Relaxed point defects in GeZrO4 (I41/a)

Each is one defect in a periodic cell, named by the atoms that it adds and removes. Nearby atoms may have rearranged, and its site needn't be the most stable one. Unless it was free, the lattice is the bulk crystal's, which may come from another functional.

Zr in place of one O atom (Ge16O63Zr17, charge +7, atomic moments summing to 0.9 μB), loosely relaxed in r2SCAN:
96
Lattice="-9.745 0 0 0 -9.745 0 -4.8725 -4.8725 10.5941" pbc="T T T"
Zr -2.397 -7.337 0.042
Ge -9.752 -4.831 0.026
Zr -7.334 -2.407 0.032
Zr -2.488 -2.446 0.034
O -6.113 -5.717 0.866
O -1.267 -5.738 0.885
O -8.426 -4.043 0.909
O -3.618 -3.981 0.927
O -1.678 -0.762 0.873
O -6.245 -0.739 0.924
O -3.742 -8.812 0.966
Zr -9.734 -9.712 1.125
O -8.486 -6.593 1.647
O -1.266 -3.284 1.736
O -6.323 -8.11 1.758
O -3.532 -6.458 1.765
O -6.235 -3.257 1.795
O -3.687 -1.587 1.791
O -1.257 -8.148 1.86
O -8.517 -1.565 1.876
Ge -4.881 -7.297 2.565
Zr -7.276 -4.897 2.635
Zr -2.441 -4.866 2.633
Zr -2.64 -9.763 2.7
Ge -4.854 -2.56 2.658
Zr -7.069 -9.926 2.835
Ge -9.714 -7.239 2.888
Ge -9.836 -2.548 2.856
O -8.833 -8.817 2.997
O -10.557 -10.719 3.362
O -5.728 -6.041 3.5
O -4.11 -8.577 3.557
O -10.602 -5.877 3.565
O -8.791 -3.77 3.612
O -3.976 -3.773 3.578
O -5.644 -11.06 3.691
O -8.308 -6.284 4.235
O -11.155 -3.529 4.315
O -6.501 -8.694 4.446
O -11.151 -8.418 4.383
O -8.161 -10.977 4.476
O -3.196 -10.811 4.474
O -3.254 -5.971 4.462
O -6.43 -3.85 4.479
Ge -12.131 -12.158 5.324
Zr -9.748 -9.789 5.32
Zr -4.834 -9.748 5.316
Ge -7.322 -7.357 5.299
Ge -12.171 -7.301 5.317
Zr -9.705 -4.856 5.295
Zr -4.827 -4.907 5.277
Ge -7.201 -2.468 5.311
O -8.685 -8.17 6.104
O -5.899 -11.389 6.208
O -10.785 -11.34 6.17
O -3.777 -8.104 6.159
O -6.074 -6.438 6.155
O -3.611 -3.342 6.193
O -11.104 -6.264 6.336
O -8.307 -3.446 6.35
O -3.618 -10.481 7.049
O -6.094 -8.996 7.032
O -10.904 -8.827 7.022
O -8.62 -5.801 6.998
O -10.741 -3.956 7.025
O -8.593 -10.61 7.068
O -3.891 -5.718 7.356
O -5.786 -4.015 7.35
Ge -11.983 -4.982 7.751
Ge -7.427 -4.752 7.768
Zr -4.752 -11.916 7.912
Zr -4.991 -7.549 7.874
Zr -9.672 -12.149 7.975
Ge -7.361 -9.807 8.043
Ge -12.114 -9.621 8.031
Zr -9.74 -7.327 7.969
O -13.017 -13.455 8.737
O -6.34 -5.987 8.74
O -11.29 -11.01 8.805
O -8.14 -8.408 8.825
O -13.045 -8.327 8.834
Ge -4.822 -4.843 8.82
O -8.104 -13.342 8.93
O -6.414 -11.078 8.856
O -11.292 -6.13 8.913
O -10.588 -13.261 9.709
O -8.805 -10.982 9.696
O -13.689 -10.914 9.657
O -10.647 -8.481 9.689
O -5.734 -8.435 9.691
O -8.886 -6.169 9.719
O -5.41 -13.32 10.01
O -13.805 -5.928 10.06
Zr -12.066 -12.024 10.478
Ge -9.705 -9.716 10.562
Ge -9.773 -4.873 10.551

Zr in place of one O atom (Ge16O63Zr17, charge -1, atomic moments summing to 0.7 μB), loosely relaxed in r2SCAN:
96
Lattice="-9.745 0 0 0 -9.745 0 -4.8725 -4.8725 10.5941" pbc="T T T"
Zr -2.473 -7.209 0.009
Zr -7.389 -6.96 0.005
Zr -2.367 -2.408 0.033
Ge -4.792 -4.911 0.056
Ge -0.11 -4.773 0.152
Ge -9.922 -9.269 0.471
O -5.875 -0.649 0.754
O -3.48 -8.8 0.915
O -1.397 -5.71 0.925
O -3.6 -3.968 0.929
O -1.378 -0.8 0.942
O -6.132 -5.619 0.964
O -8.467 -4.017 0.973
O -8.008 -1.207 1.28
O -1.352 -3.355 1.742
O -1.135 -8.163 1.779
O -6.24 -8.044 1.809
O -8.511 -6.469 1.775
O -3.626 -6.408 1.781
O -6.207 -3.237 1.8
O -3.533 -1.582 1.817
Ge -9.659 -2.339 2.547
Zr -7.104 -9.757 2.628
Ge -4.837 -2.463 2.612
Zr -2.453 -9.772 2.725
Ge -4.885 -7.28 2.688
Zr -7.333 -4.867 2.734
Zr -2.45 -4.826 2.672
Ge -9.681 -7.278 2.873
O -8.838 -8.746 3.403
O -5.682 -10.93 3.537
O -4.038 -8.609 3.535
O -10.647 -5.975 3.566
O -5.761 -6.012 3.589
O -8.873 -3.899 3.622
O -4.049 -3.73 3.572
O -10.725 -10.794 3.657
O -8.265 -6.232 4.337
O -8.142 -10.908 4.367
O -11.241 -8.43 4.374
O -3.355 -6.046 4.37
O -11.35 -3.734 4.424
O -3.33 -10.904 4.47
O -6.424 -8.637 4.458
O -6.484 -3.776 4.451
Zr -9.771 -9.797 5.24
Zr -4.888 -9.789 5.326
Ge -7.318 -7.375 5.322
Ge -2.504 -7.294 5.299
Zr -4.91 -4.912 5.314
Zr -9.695 -4.823 5.275
Ge -2.464 -2.465 5.319
Ge -7.309 -2.437 5.278
O -8.644 -8.207 6.147
O -6.017 -11.36 6.167
O -10.957 -11.305 6.219
O -3.685 -8.29 6.177
O -6.097 -6.464 6.194
O -8.55 -3.269 6.216
O -11.078 -6.322 6.273
O -3.667 -3.401 6.258
O -3.855 -5.902 6.862
O -10.726 -3.977 6.95
O -8.659 -10.598 7.042
O -10.885 -8.878 6.996
O -8.607 -5.775 7.025
O -3.786 -10.669 7.07
O -6.022 -8.93 7.055
O -6.024 -4.04 7.124
Ge -12.087 -5.087 7.526
Ge -12.185 -9.777 7.812
Zr -9.796 -12.175 7.91
Ge -7.339 -9.757 7.89
Zr -4.937 -12.183 8.036
Zr -9.692 -7.395 7.988
Zr -4.86 -7.34 7.968
Ge -7.314 -4.946 7.951
O -6.58 -11.068 8.797
O -11.347 -10.997 8.803
O -13.01 -8.57 8.804
O -8.125 -8.492 8.839
O -6.437 -6.214 8.823
O -8.332 -13.504 8.882
O -11.204 -6.418 8.893
O -13.146 -12.973 9.028
O -13.705 -6.389 9.564
O -10.664 -13.283 9.69
O -5.929 -13.256 9.732
O -8.951 -11.109 9.724
O -10.501 -8.596 9.674
O -5.746 -8.44 9.729
O -8.786 -6.22 9.693
O -13.927 -10.878 9.78
Zr -12.422 -4.861 10.047
Ge -9.453 -14.473 10.391
Zr -12.114 -7.566 10.508

Zr in place of one O atom (Ge16O63Zr17, charge -3, atomic moments summing to 0.9 μB), loosely relaxed in r2SCAN:
96
Lattice="-9.745 0 0 0 -9.745 0 -4.8725 -4.8725 10.5941" pbc="T T T"
Zr -2.512 -7.21 0.028
Zr -2.389 -2.453 0.019
Ge -4.834 -4.925 0.071
Ge -0.167 -4.672 0.333
Ge -0.237 -9.387 0.368
O -5.78 -0.651 0.814
O -3.447 -8.855 0.906
O -1.436 -5.775 0.928
O -3.584 -4.032 0.92
O -1.42 -0.875 0.931
O -6.151 -5.716 0.955
O -8.396 -3.985 0.973
O -7.453 -8.331 1.169
O -7.95 -1.204 1.431
O -1.252 -3.516 1.663
O -1.1 -8.222 1.776
O -3.603 -6.479 1.846
O -8.645 -6.265 1.777
O -6.123 -3.29 1.797
O -3.466 -1.656 1.855
Ge -4.996 -7.505 2.553
Ge -4.816 -2.458 2.649
Ge -9.609 -2.356 2.554
Zr -7.074 -9.675 2.667
Zr -7.284 -4.868 2.746
Zr -2.495 -4.914 2.674
Zr -2.431 -9.775 2.752
Ge -9.675 -7.279 2.84
O -8.793 -8.675 3.487
O -5.62 -10.9 3.552
O -10.672 -10.756 3.647
O -10.653 -5.998 3.576
O -5.739 -6.036 3.58
O -4.028 -3.751 3.58
O -3.877 -8.587 3.679
O -8.826 -3.888 3.651
O -8.254 -6.218 4.336
O -8.115 -10.9 4.357
O -11.169 -8.431 4.392
O -3.293 -5.99 4.436
O -11.31 -3.713 4.383
O -6.443 -3.744 4.448
O -3.285 -10.942 4.484
O -6.383 -8.641 4.5
Zr -9.732 -9.777 5.243
Zr -4.814 -9.775 5.327
Ge -7.302 -7.359 5.305
Ge -2.458 -7.297 5.283
Zr -4.909 -4.952 5.294
Zr -9.702 -4.828 5.275
Ge -12.174 -2.497 5.334
Ge -7.291 -2.428 5.279
O -10.934 -11.292 6.205
O -6 -11.342 6.162
O -3.588 -8.3 6.238
O -8.568 -8.223 6.18
O -6.113 -6.454 6.216
O -8.531 -3.26 6.219
O -11.028 -6.346 6.268
O -3.642 -3.423 6.265
O -3.885 -5.896 6.882
O -10.725 -3.941 6.92
O -8.645 -10.595 7.031
O -10.819 -8.885 6.997
O -8.601 -5.758 7.022
O -3.769 -10.675 7.066
O -5.95 -8.941 7.082
O -6.028 -4.016 7.113
Ge -12.179 -4.948 7.58
Ge -12.184 -9.721 7.763
Zr -9.791 -12.165 7.905
Ge -7.331 -9.721 7.861
Ge -7.297 -4.945 7.939
Zr -4.999 -12.131 8.047
Zr -9.706 -7.353 7.978
Zr -4.818 -7.332 8.016
O -6.662 -11.082 8.775
O -11.365 -10.965 8.763
O -12.959 -8.533 8.798
O -8.106 -8.464 8.816
O -6.42 -6.193 8.832
O -8.354 -13.525 8.868
O -11.128 -6.325 8.91
O -13.232 -12.927 9.053
O -13.695 -6.379 9.594
O -10.656 -13.275 9.681
O -5.996 -13.257 9.71
O -8.985 -11.119 9.738
O -10.469 -8.584 9.666
O -5.738 -8.429 9.739
O -8.758 -6.234 9.693
O -14.07 -10.755 9.781
Zr -12.372 -4.868 10.192
Ge -9.439 -14.473 10.345
Zr -12.431 -11.675 10.487
Zr -12.048 -7.483 10.523

Ge in place of one O atom (Ge17O63Zr16, charge +2), loosely relaxed in r2SCAN:
96
Lattice="-9.745 0 0 0 -9.745 0 -4.8725 -4.8725 10.5941" pbc="T T T"
Ge -4.829 -9.715 0.015
Zr -7.213 -7.21 0.014
Zr -2.559 -2.532 0.02
O -1.579 -0.921 0.776
O -3.509 -8.855 0.873
O -1.317 -5.7 0.874
O -6.173 -5.64 0.879
O -3.67 -4.031 0.944
O -8.521 -3.921 0.91
O -6.182 -0.782 0.887
Ge -9.014 -9.181 1.081
O -8.528 -1.336 1.74
O -0.846 -8.28 1.804
O -6.111 -8.104 1.804
O -8.398 -6.46 1.786
O -3.492 -6.494 1.802
O -1.337 -3.272 1.785
O -6.263 -3.203 1.798
O -3.644 -1.583 1.781
Zr -2.423 -9.784 2.631
Zr -7.293 -4.842 2.648
Ge -9.735 -2.434 2.599
Ge -4.805 -7.284 2.712
Zr -2.43 -4.872 2.658
Ge -4.87 -2.501 2.65
Zr -7.041 -9.737 2.814
Ge -9.559 -7.209 2.936
O -10.556 -10.866 3.484
O -3.973 -8.639 3.53
O -5.716 -5.983 3.525
O -8.881 -3.697 3.517
O -5.627 -10.961 3.631
O -8.744 -8.676 3.574
O -10.61 -5.946 3.552
O -4.016 -3.757 3.556
O -8.26 -6.157 4.349
O -8.098 -10.916 4.44
O -3.193 -10.856 4.43
O -11.224 -8.544 4.358
O -3.299 -6.054 4.405
O -6.473 -3.782 4.429
O -11.336 -3.742 4.438
O -6.339 -8.584 4.464
Ge -12.17 -12.19 5.322
Zr -9.702 -9.79 5.295
Zr -4.791 -9.785 5.334
Ge -12.141 -7.319 5.273
Ge -7.29 -7.333 5.327
Zr -4.85 -4.875 5.304
Zr -9.775 -4.843 5.312
Ge -7.261 -2.46 5.33
O -10.841 -11.359 6.173
O -5.978 -11.327 6.204
O -8.572 -8.209 6.189
O -3.668 -8.182 6.18
O -10.865 -6.454 6.167
O -6.02 -6.437 6.171
O -8.537 -3.35 6.218
O -3.712 -3.287 6.209
O -10.853 -8.904 7.047
O -6.007 -8.887 7.042
O -8.592 -5.766 7.015
O -5.992 -3.985 7.018
O -8.6 -10.624 7.062
O -3.696 -10.612 7.066
O -3.739 -5.718 7.053
O -10.881 -4.029 7.087
Ge -7.373 -4.762 7.805
Zr -9.757 -12.179 7.946
Ge -12.146 -9.749 7.922
Ge -7.321 -9.715 7.909
Zr -4.811 -7.378 7.877
Zr -9.769 -7.287 7.929
Zr -4.88 -12.154 7.967
Ge -12.21 -4.851 7.953
O -8.243 -13.328 8.805
O -11.313 -11.027 8.845
O -6.461 -10.971 8.821
O -13.03 -8.522 8.832
O -8.201 -8.451 8.814
O -11.361 -6.164 8.817
O -6.419 -6.006 8.781
O -13.059 -13.349 8.908
O -5.882 -13.218 9.568
O -13.821 -6.375 9.597
O -8.909 -11.03 9.715
O -10.611 -8.405 9.704
O -5.78 -8.43 9.693
O -8.92 -6.173 9.709
O -10.591 -13.291 9.752
O -13.766 -11.049 9.769
Ge -5.361 -5.155 10.056
Ge -9.764 -9.717 10.539
Zr -7.323 -12.1 10.55
Ge -4.894 -9.708 10.574
Zr -12.186 -7.276 10.552

Ge in place of one O atom (Ge17O63Zr16, charge +4), loosely relaxed in r2SCAN:
96
Lattice="-9.745 0 0 0 -9.745 0 -4.8725 -4.8725 10.5941" pbc="T T T"
Zr -2.419 -2.431 0.01
O -1.369 -0.738 0.757
O -3.651 -8.831 0.909
O -6.126 -5.731 0.868
O -1.324 -5.705 0.865
O -8.431 -4.051 0.877
O -3.622 -3.962 0.921
O -6.197 -0.828 0.883
Ge -9.632 -9.693 1.694
O -8.435 -6.533 1.695
O -1.305 -3.271 1.742
O -6.26 -8.178 1.767
O -3.565 -6.455 1.776
O -6.195 -3.274 1.787
O -3.566 -1.566 1.768
O -1.133 -8.183 1.895
O -8.539 -1.582 1.878
Ge -4.924 -7.291 2.576
Zr -7.283 -4.891 2.626
Zr -2.447 -4.88 2.629
Ge -4.797 -2.536 2.593
Zr -2.625 -9.672 2.667
Zr -7.017 -9.9 2.771
Ge -9.842 -2.578 2.835
Ge -9.614 -7.165 2.869
O -10.511 -10.669 3.265
O -8.832 -8.777 3.286
O -4.086 -8.55 3.548
O -5.737 -6.028 3.524
O -10.609 -5.887 3.55
O -5.577 -10.997 3.598
O -8.837 -3.832 3.558
O -3.969 -3.746 3.567
O -8.293 -6.262 4.283
O -11.158 -3.479 4.311
O -8.148 -10.964 4.433
O -3.175 -10.797 4.429
O -6.456 -8.686 4.439
O -11.235 -8.512 4.407
O -3.23 -5.956 4.441
O -6.469 -3.807 4.435
Ge -12.168 -12.14 5.337
Zr -9.711 -9.745 5.324
Zr -4.816 -9.746 5.34
Ge -12.144 -7.273 5.31
Ge -7.266 -7.346 5.305
Zr -9.737 -4.861 5.34
Zr -4.843 -4.874 5.305
Ge -7.264 -2.485 5.334
O -8.593 -8.188 6.141
O -10.827 -11.296 6.157
O -5.987 -11.31 6.179
O -3.684 -8.159 6.175
O -10.863 -6.418 6.209
O -6.016 -6.443 6.163
O -8.567 -3.323 6.224
O -3.684 -3.285 6.199
O -3.683 -10.598 7.035
O -5.999 -8.875 7.036
O -8.546 -5.75 7.02
O -10.929 -3.976 7.043
O -5.996 -3.953 7.037
O -8.6 -10.582 7.071
O -10.839 -8.886 7.068
O -3.733 -5.736 7.073
Zr -9.726 -12.16 7.939
Zr -4.911 -12.09 7.922
Ge -12.139 -9.739 7.919
Ge -7.314 -9.693 7.924
Zr -4.808 -7.373 7.906
Zr -9.734 -7.292 7.948
Ge -12.165 -4.899 7.939
Ge -7.327 -4.783 7.871
O -8.205 -13.32 8.839
O -11.362 -11.082 8.81
O -6.468 -10.968 8.814
O -13.003 -8.487 8.817
O -8.114 -8.368 8.811
O -11.286 -6.152 8.845
O -6.259 -5.907 8.84
O -13.206 -13.555 8.975
O -10.649 -13.311 9.698
O -5.784 -13.112 9.663
O -13.762 -11.034 9.691
O -8.9 -11.011 9.698
O -10.582 -8.444 9.7
O -5.721 -8.424 9.697
O -13.737 -6.354 9.698
O -8.845 -6.142 9.71
Ge -4.965 -4.899 9.944
Zr -12.142 -12.082 10.549
Ge -9.757 -4.861 10.549
Zr -7.342 -12.116 10.578
Ge -9.722 -9.714 10.581
Ge -4.883 -9.736 10.577
Zr -12.168 -7.359 10.585

Ge in place of one O atom (Ge17O63Zr16, charge +6), loosely relaxed in r2SCAN:
96
Lattice="-9.745 0 0 0 -9.745 0 -4.8725 -4.8725 10.5941" pbc="T T T"
Zr -2.457 -7.232 0
O -1.212 -0.746 0.726
O -3.557 -8.88 0.917
O -1.323 -5.695 0.881
O -6.158 -5.626 0.868
O -6.153 -0.754 0.862
O -3.725 -3.948 0.962
O -8.666 -3.787 1.007
O -8.415 -6.444 1.646
O -1.426 -3.257 1.747
O -8.52 -1.311 1.721
O -6.247 -8.117 1.761
O -3.541 -6.496 1.776
O -6.31 -3.157 1.804
O -3.567 -1.571 1.764
O -1.033 -8.238 1.893
Ge -9.827 -9.795 2.017
Ge -9.652 -2.724 2.444
Ge -4.918 -7.257 2.603
Ge -4.802 -2.57 2.56
Zr -2.722 -9.707 2.746
Zr -7.232 -4.866 2.658
Zr -2.465 -4.895 2.674
Zr -6.906 -9.864 2.782
Ge -9.519 -7.114 2.852
O -8.776 -8.792 3.159
O -10.522 -10.882 3.284
O -5.729 -5.993 3.526
O -10.621 -5.942 3.541
O -5.538 -11.024 3.616
O -4.14 -8.574 3.56
O -8.831 -3.768 3.585
O -4.006 -3.765 3.574
O -8.3 -6.309 4.245
O -8.104 -10.94 4.415
O -11.258 -8.619 4.405
O -3.275 -6.046 4.416
O -11.298 -3.711 4.397
O -3.183 -10.837 4.467
O -6.454 -8.676 4.454
O -6.466 -3.837 4.475
Ge -7.293 -7.362 5.338
Ge -12.146 -7.332 5.291
Zr -9.8 -4.88 5.313
Zr -4.807 -4.879 5.328
Ge -12.153 -2.458 5.321
Ge -7.247 -2.467 5.308
Zr -9.717 -9.824 5.364
Zr -4.836 -9.786 5.391
O -10.779 -11.399 6.141
O -8.617 -8.236 6.138
O -6.03 -6.435 6.149
O -5.966 -11.357 6.214
O -3.698 -8.18 6.183
O -10.871 -6.468 6.175
O -3.653 -3.298 6.248
O -8.41 -3.431 6.305
O -8.579 -5.821 6.953
O -8.569 -10.64 7.069
O -3.668 -10.584 7.07
O -10.854 -8.918 7.067
O -6.03 -8.883 7.05
O -3.712 -5.737 7.063
O -10.834 -4.031 7.078
O -5.856 -4.022 7.178
Ge -7.428 -4.689 7.662
Zr -4.824 -7.363 7.86
Zr -9.768 -7.3 7.919
Ge -12.184 -4.836 7.932
Zr -9.716 -12.179 7.964
Zr -4.825 -12.091 7.967
Ge -12.164 -9.697 7.974
Ge -7.313 -9.742 7.953
O -6.483 -5.981 8.741
O -11.284 -10.997 8.834
O -8.185 -8.459 8.849
O -13.019 -8.408 8.845
O -11.303 -6.112 8.832
O -13.032 -13.354 8.941
O -8.135 -13.331 8.874
O -6.42 -10.981 8.857
O -13.757 -6.154 9.63
O -10.551 -13.234 9.726
O -8.866 -11 9.711
O -13.687 -10.876 9.695
O -10.625 -8.391 9.698
O -5.749 -8.357 9.688
O -8.887 -6.174 9.706
Ge -5.344 -5.042 9.748
O -5.575 -13.081 9.847
Ge -9.696 -14.57 10.527
Zr -12.1 -12.027 10.509
Ge -9.748 -9.696 10.515
Zr -12.146 -7.216 10.517
Ge -4.93 -9.682 10.571
Zr -7.401 -7.369 10.576

Ge in place of one O atom (Ge17O63Zr16, charge -2), loosely relaxed in r2SCAN:
96
Lattice="-9.745 0 0 0 -9.745 0 -4.8725 -4.8725 10.5941" pbc="T T T"
Zr -2.505 -7.314 0.019
Ge -4.851 -4.832 0
Zr -2.511 -2.5 0.027
Zr -7.32 -2.415 0.016
O -8.449 -3.996 0.837
O -1.543 -0.905 0.81
O -3.684 -8.891 0.85
O -1.263 -5.753 0.874
O -6.108 -5.635 0.931
O -3.526 -4.065 0.89
O -6.182 -0.846 0.884
Ge -8.744 -8.832 1.003
O -6.127 -8.13 1.806
O -3.616 -6.395 1.774
O -6.113 -3.286 1.753
O -1.27 -3.299 1.784
O -8.307 -1.705 1.828
O -3.613 -1.646 1.774
O -1.673 -8.086 1.87
O -8.296 -6.288 1.87
Ge -9.694 -7.385 2.499
Zr -2.464 -9.774 2.611
Ge -9.702 -2.43 2.633
Ge -4.836 -7.306 2.679
Zr -2.362 -4.931 2.66
Zr -7.268 -4.812 2.672
Ge -4.841 -2.512 2.705
Zr -7.194 -9.738 2.807
O -10.495 -10.8 3.445
O -10.525 -6.065 3.495
O -3.984 -3.834 3.525
O -5.637 -10.951 3.595
O -3.994 -8.62 3.557
O -5.711 -6.027 3.575
O -8.882 -3.708 3.568
O -8.682 -8.331 3.866
O -3.23 -10.929 4.406
O -11.297 -8.673 4.434
O -3.246 -6.049 4.42
O -11.312 -3.751 4.405
O -6.38 -3.677 4.409
O -8.121 -10.865 4.481
O -6.343 -8.64 4.497
O -8.067 -5.846 4.541
Ge -7.382 -7.355 5.199
Zr -4.807 -9.793 5.303
Zr -9.697 -9.707 5.31
Ge -12.125 -7.347 5.262
Zr -9.729 -4.886 5.275
Zr -4.888 -4.939 5.299
Ge -12.169 -2.482 5.318
Ge -7.285 -2.454 5.319
O -10.848 -11.341 6.127
O -3.763 -3.312 6.141
O -6.009 -11.329 6.208
O -3.66 -8.194 6.184
O -10.84 -6.489 6.156
O -6.036 -6.531 6.168
O -8.591 -3.297 6.185
O -8.512 -8.18 6.329
O -3.697 -10.639 7.014
O -3.74 -5.737 7.049
O -10.919 -4.01 7.018
O -6.043 -4.025 6.996
O -8.618 -10.598 7.083
O -5.935 -8.959 7.103
O -10.839 -8.893 7.057
O -8.638 -5.704 7.116
Zr -9.772 -12.172 7.918
Ge -12.181 -9.729 7.871
Ge -7.314 -9.721 7.927
Zr -4.851 -7.355 7.892
Ge -12.207 -4.843 7.931
Ge -7.337 -4.807 7.927
Zr -4.915 -12.17 7.951
Zr -9.738 -7.29 7.958
O -11.319 -11.005 8.749
O -13.091 -13.297 8.751
O -8.273 -13.323 8.807
O -6.505 -11.015 8.838
O -13.01 -8.469 8.784
O -8.166 -8.451 8.847
O -11.343 -6.131 8.814
O -6.39 -6.043 8.853
O -5.946 -13.304 9.528
O -13.817 -6.356 9.637
O -10.659 -13.318 9.659
O -8.948 -11.052 9.725
O -13.77 -10.992 9.658
O -10.577 -8.409 9.72
O -5.757 -8.44 9.708
O -8.912 -6.184 9.711
Ge -5.209 -5.075 10.266
Ge -9.812 -4.873 10.545
Zr -12.069 -12 10.568
Ge -4.877 -9.729 10.57

Ge in place of one O atom (Ge17O63Zr16, charge -4), loosely relaxed in r2SCAN:
96
Lattice="-9.745 0 0 0 -9.745 0 -4.8725 -4.8725 10.5941" pbc="T T T"
Ge -0.098 -4.821 0.03
Ge -7.64 -9.449 0.059
Zr -7.31 -2.431 0.069
O -3.501 -8.907 0.876
O -1.359 -5.746 0.88
O -8.449 -4.12 0.884
O -3.581 -4.001 0.907
O -1.403 -0.89 0.865
O -6.028 -5.757 0.973
O -5.841 -1.287 1.313
O -1.204 -8.201 1.691
O -8.438 -6.572 1.739
O -6.143 -8.24 1.839
O -3.531 -6.483 1.816
O -1.212 -3.374 1.756
O -6.231 -3.493 1.875
O -8.411 -1.687 1.886
O -3.387 -1.685 1.889
Ge -4.911 -2.426 2.507
Zr -2.43 -9.744 2.595
Ge -4.874 -7.323 2.63
Zr -2.457 -4.867 2.646
Zr -7.134 -9.911 2.724
Ge -9.735 -7.36 2.679
Zr -7.339 -4.959 2.678
Ge -9.737 -2.499 2.705
O -8.85 -8.723 3.418
O -10.585 -10.917 3.528
O -3.992 -8.591 3.548
O -10.597 -6.022 3.496
O -4.056 -3.75 3.472
O -5.722 -6.061 3.574
O -8.92 -3.826 3.572
O -5.634 -11.008 3.718
O -11.247 -8.555 4.323
O -8.144 -10.96 4.444
O -3.198 -10.765 4.436
O -8.19 -6.086 4.412
O -11.341 -3.729 4.44
O -6.438 -8.646 4.451
O -3.256 -5.981 4.463
O -6.507 -3.821 4.462
Ge -2.47 -12.155 5.261
Zr -9.705 -9.769 5.255
Zr -4.852 -9.748 5.296
Ge -12.114 -7.309 5.258
Ge -7.268 -7.323 5.306
Zr -9.751 -4.872 5.347
Zr -4.865 -4.863 5.299
Ge -7.29 -2.497 5.354
O -3.862 -3.198 6.02
O -8.598 -8.177 6.107
O -10.82 -6.457 6.11
O -10.923 -11.332 6.169
O -6.071 -11.273 6.204
O -3.656 -8.125 6.178
O -5.98 -6.459 6.165
O -8.656 -3.282 6.182
O -10.871 -8.835 6.925
O -8.63 -10.564 7.03
O -3.78 -10.535 6.987
O -8.557 -5.731 7.038
O -6.102 -3.972 6.989
O -6.022 -8.873 7.05
O -3.795 -5.587 7.217
O -10.871 -4.101 7.2
Ge -12.225 -9.609 7.77
Zr -9.837 -12.111 7.949
Zr -4.934 -12.132 7.899
Ge -7.317 -9.747 7.938
Zr -9.726 -7.282 7.947
Zr -4.851 -7.301 7.956
Ge -7.327 -4.821 7.968
Ge -12.223 -4.802 8.256
O -12.909 -12.786 8.46
O -11.389 -6.437 8.686
O -8.258 -13.319 8.81
O -6.519 -11.076 8.781
O -11.279 -10.703 8.764
O -13.076 -8.484 8.804
O -8.188 -8.451 8.765
O -6.432 -6.109 8.803
O -5.845 -13.351 9.566
O -5.893 -8.555 9.649
O -10.49 -12.685 9.735
O -13.919 -10.948 9.66
O -8.769 -10.904 9.694
O -8.817 -6.258 9.677
O -10.559 -8.396 9.776
O -14.047 -6.616 9.825
Zr -12.172 -11.809 10.418
Ge -9.837 -14.552 10.509
Ge -5.017 -4.987 10.472
Zr -7.333 -12.21 10.568
Ge -9.727 -9.718 10.58
Zr -7.356 -7.31 10.564

Ge in place of one O atom (Ge17O63Zr16, charge +3, atomic moments summing to 0.8 μB), loosely relaxed in r2SCAN:
96
Lattice="-9.745 0 0 0 -9.745 0 -4.8725 -4.8725 10.5941" pbc="T T T"
Ge -4.815 -9.713 0.002
Zr -2.546 -2.522 0.014
O -1.495 -0.886 0.782
O -3.509 -8.859 0.886
O -6.185 -5.664 0.877
O -1.331 -5.672 0.868
O -3.694 -3.999 0.944
O -8.516 -3.921 0.911
O -6.154 -0.796 0.891
Ge -9.124 -9.186 1.271
O -0.948 -8.206 1.831
O -6.146 -8.133 1.795
O -8.428 -6.482 1.759
O -3.523 -6.478 1.79
O -1.343 -3.264 1.781
O -6.265 -3.205 1.799
O -3.604 -1.575 1.781
O -8.529 -1.364 1.753
Zr -7.296 -4.853 2.637
Ge -9.738 -2.455 2.617
Ge -4.837 -2.523 2.61
Zr -2.438 -9.758 2.652
Ge -4.836 -7.288 2.686
Zr -2.443 -4.864 2.657
Zr -6.976 -9.82 2.796
Ge -9.566 -7.162 2.974
O -8.793 -8.774 3.346
O -10.558 -10.865 3.478
O -3.993 -8.627 3.531
O -5.739 -6.001 3.524
O -8.885 -3.723 3.53
O -5.586 -11.001 3.636
O -10.634 -5.914 3.567
O -4.018 -3.762 3.558
O -8.306 -6.24 4.312
O -8.09 -10.94 4.432
O -3.174 -10.825 4.449
O -6.38 -8.624 4.447
O -11.197 -8.524 4.365
O -3.303 -6.048 4.404
O -6.487 -3.814 4.442
O -11.337 -3.724 4.437
Ge -12.168 -12.178 5.327
Zr -9.713 -9.827 5.29
Zr -4.788 -9.777 5.342
Ge -7.284 -7.353 5.329
Ge -12.146 -7.311 5.275
Zr -4.841 -4.872 5.302
Zr -9.796 -4.84 5.322
Ge -7.245 -2.47 5.337
O -8.6 -8.234 6.127
O -10.817 -11.379 6.177
O -5.97 -11.323 6.206
O -3.679 -8.171 6.175
O -10.876 -6.45 6.177
O -6.027 -6.434 6.158
O -3.707 -3.277 6.209
O -8.49 -3.388 6.256
O -6.017 -8.875 7.038
O -8.589 -5.798 6.99
O -5.957 -3.984 7.049
O -8.589 -10.636 7.06
O -3.684 -10.594 7.072
O -10.856 -8.916 7.051
O -3.734 -5.717 7.055
O -10.866 -4.033 7.095
Ge -7.4 -4.736 7.746
Ge -7.316 -9.729 7.914
Zr -4.819 -7.364 7.871
Zr -9.774 -7.302 7.925
Zr -9.747 -12.177 7.966
Zr -4.854 -12.134 7.962
Ge -12.148 -9.731 7.955
Ge -12.2 -4.856 7.958
O -8.202 -13.326 8.83
O -6.448 -10.978 8.828
O -13.031 -8.472 8.831
O -8.185 -8.443 8.804
O -11.345 -6.162 8.827
O -6.441 -5.992 8.752
O -13.047 -13.343 8.903
O -11.312 -11.027 8.854
O -13.796 -6.268 9.615
O -5.787 -13.19 9.653
O -13.753 -11.009 9.746
O -8.895 -11.018 9.717
O -10.62 -8.415 9.705
O -5.756 -8.393 9.693
O -8.907 -6.178 9.711
O -10.58 -13.287 9.753
Ge -5.386 -5.145 9.989
Ge -9.776 -9.727 10.548
Zr -12.122 -12.107 10.59
Zr -7.321 -12.094 10.58
Ge -4.896 -9.696 10.575
Zr -12.182 -7.269 10.563
